Relaxed crystal structures

FeAsO4 (Pbcn), relaxed in r2SCAN+U:
{"group": "Pbcn", "cell": {"a": 4.488, "b": 11.265, "c": 4.695}, "sites": [["Fe", "4c", 0, 0.1746, 0.25], ["As", "4c", 0, 0.4293, 0.25], ["O", "8d", 0.2245, 0.3166, 0.0959], ["O", "8d", 0.2252, 0.4499, 0.5706]]}

ZnCoFeO4 (Imma), relaxed in r2SCAN+U:
{"group": "Imma", "cell": {"a": 5.967, "b": 6.009, "c": 8.268}, "sites": [["Zn", "4e", 0, 0.25, 0.126], ["Fe", "4b", 0, 0, 0.5], ["Co", "4d", 0.25, 0.25, 0.75], ["O", "8h", 0, 0.5208, 0.2575], ["O", "8i", 0.2297, 0.25, 0.5121]]}
